Relaxed point defects in MgBeSn2P4 (I-4)

Each is one defect in a periodic cell, named by the atoms that it adds and removes. Nearby atoms may have rearranged, and its site needn't be the most stable one. Unless it was free, the lattice is the bulk crystal's, which may come from another functional.

One interstitial Li atom (Be6LiMg6P24Sn12, charge -1), loosely relaxed in r2SCAN:
49
Lattice="2.8063 -8.4188 -5.6701 2.8063 8.4188 -5.6701 8.4188 -2.8063 5.6701" pbc="T T T"
Be 5.725 -2.717 -8.611
P 6.896 -1.529 -7.224
P 4.35 1.56 -7.206
P 4.659 -3.667 -7.046
Mg 8.402 -2.795 -5.676
Sn 11.182 -0.052 -5.692
Sn 5.6 -0.02 -5.69
Mg 8.404 2.795 -5.688
Sn 5.64 -5.477 -5.645
Mg 2.849 -2.776 -5.613
P 4.07 -6.83 -4.21
P 12.784 -4.332 -4.189
P 7.138 1.256 -4.154
P 4.074 4.347 -4.208
P 7.232 -4.334 -4.082
P 9.641 -1.268 -4.116
P 4.065 -1.224 -4.09
Be 2.803 -5.615 -2.878
Be 8.499 -5.646 -2.852
Sn 11.252 -2.801 -2.86
Be 2.718 0.015 -2.869
Sn 5.546 2.768 -2.85
Sn 11.198 2.783 -2.863
Sn 5.641 -8.321 -2.807
Sn 5.632 -2.795 -2.824
Be 8.376 -0.008 -2.816
Be 8.234 5.487 -2.827
P 4.069 -4.359 -1.557
P 1.496 -1.267 -1.561
P 3.919 1.314 -1.561
P 9.464 -10.152 -1.504
P 7.227 -6.799 -1.508
P 9.753 -4.393 -1.546
P 7.121 -1.246 -1.453
P 9.66 1.25 -1.531
P 7.071 4.275 -1.505
Sn 2.798 -2.8 -0.057
Sn 8.495 -2.847 -0.05
Mg 5.478 0.14 -0.08
Mg 11.181 -0.036 0.006
Sn 8.392 2.755 0.034
P 9.949 -7.177 1.484
P 6.851 -4.069 1.494
P 4.323 -1.525 1.487
P 9.877 -1.51 1.557
P 6.919 1.429 1.581
Li 6.851 -1.325 1.672
Sn 8.576 0.111 3.268
Mg 8.388 -2.771 5.616

One interstitial Li atom (Be16LiMg16P64Sn32, charge +1), relaxed in r2SCAN:
129
Lattice="11.2251 11.2251 0 -11.2251 11.2251 0 0 11.2251 11.3403" pbc="T T T"
Mg -5.611 5.616 0.004
Mg 0.009 5.616 0.002
Sn -2.803 8.411 0.007
Sn 2.816 8.406 0.002
Mg -5.612 11.224 0.003
Mg 0.008 11.223 0.004
Sn -8.418 14.023 0
Sn 2.809 14.022 0.003
Sn 2.802 19.64 0.003
P -1.266 4.086 1.519
P -4.357 7.151 1.532
P 1.264 7.153 1.532
P -6.885 9.688 1.519
P -1.264 9.691 1.519
P 4.358 9.687 1.516
P -9.969 12.763 1.533
P -4.354 12.755 1.534
P 1.271 12.752 1.536
P 6.846 12.799 1.507
P -6.879 15.299 1.519
P -1.24 15.264 1.491
P 4.335 15.312 1.521
P -4.325 18.346 1.521
P 1.247 18.377 1.529
P -1.299 20.941 1.503
Be 0.009 2.832 2.829
Sn -2.812 5.619 2.835
Sn 2.808 5.616 2.83
Be -5.618 8.427 2.834
Be -0.001 8.427 2.834
Be 5.608 8.431 2.836
Sn -2.809 11.219 2.837
Sn 2.809 11.214 2.839
Sn 8.402 11.344 2.837
Be -5.629 14.021 2.831
Be 0.007 14.019 2.837
Be 5.601 14.06 2.837
Sn -2.798 16.711 2.836
Sn 2.796 16.848 2.837
Be -0.001 19.647 2.835
Sn 2.796 22.446 2.831
Li -2.811 19.64 2.878
P -1.265 7.152 4.142
P -4.34 9.675 4.147
P 1.278 9.675 4.147
P -6.89 12.752 4.143
P -1.264 12.755 4.143
P 4.351 12.761 4.139
P -9.941 15.299 4.145
P 1.271 15.293 4.143
P 6.884 15.298 4.147
P -6.864 18.374 4.141
P 4.343 18.377 4.142
P 1.258 20.903 4.143
P -4.359 15.252 4.168
P -1.271 18.322 4.162
P -4.336 20.959 4.17
P -1.248 24.025 4.159
Mg -2.803 8.419 5.667
Mg 2.818 8.419 5.661
Sn 0.008 11.218 5.67
Sn 5.586 11.255 5.719
Mg -8.416 14.031 5.668
Mg -2.794 14.01 5.679
Mg 2.811 14.032 5.667
Mg 8.414 14.054 5.677
Sn -11.221 16.832 5.667
Sn -5.615 16.827 5.677
Sn 0.027 16.789 5.72
Sn 5.608 16.829 5.67
Mg -2.802 19.646 5.748
Mg 2.802 19.646 5.66
Sn 0.005 22.444 5.675
Sn 5.612 22.438 5.668
P -1.544 9.956 7.195
P -4.079 12.492 7.189
P 1.542 12.5 7.187
P -7.166 15.566 7.203
P -1.557 15.556 7.217
P 4.062 15.566 7.201
P -9.674 18.109 7.178
P -4.087 18.102 7.202
P 1.546 18.115 7.196
P 7.147 18.109 7.183
P -7.168 21.174 7.214
P -1.535 21.189 7.217
P 4.052 21.181 7.192
P -4.066 23.733 7.2
P 1.542 23.722 7.189
P -1.544 26.799 7.201
Sn 0.011 8.425 8.483
Be -2.805 11.236 8.493
Be 2.8 11.241 8.51
Sn -0.001 14.02 8.516
Sn 5.606 14.043 8.515
Be -8.424 16.847 8.505
Be 2.806 16.84 8.509
Be 8.412 16.844 8.494
Be -2.808 16.851 8.512
Sn -5.621 19.642 8.524
Sn 0.002 19.645 8.523
Sn 5.592 19.638 8.485
Be -2.812 22.455 8.512
Be 2.804 22.458 8.505
Sn -0.004 25.257 8.502
Sn 5.607 25.256 8.502
P -1.542 12.483 9.822
P -4.079 15.576 9.807
P 1.538 15.565 9.814
P -7.153 18.095 9.825
P -1.53 18.098 9.822
P 4.085 18.095 9.817
P -9.689 21.182 9.812
P -4.074 21.18 9.819
P 1.549 21.182 9.821
P 7.132 21.192 9.785
P -7.141 23.712 9.819
P -1.524 23.699 9.811
P 4.08 23.711 9.816
P -4.062 26.794 9.817
P 1.542 26.789 9.812
P -1.509 29.311 9.789
Sn 8.419 19.634 11.248
Mg 0.017 11.246 11.325
Sn -2.799 14.048 11.33
Mg 5.603 16.815 11.324
Mg 5.61 22.451 11.334
Sn -2.81 25.222 11.329
Mg 0.012 28.062 11.333
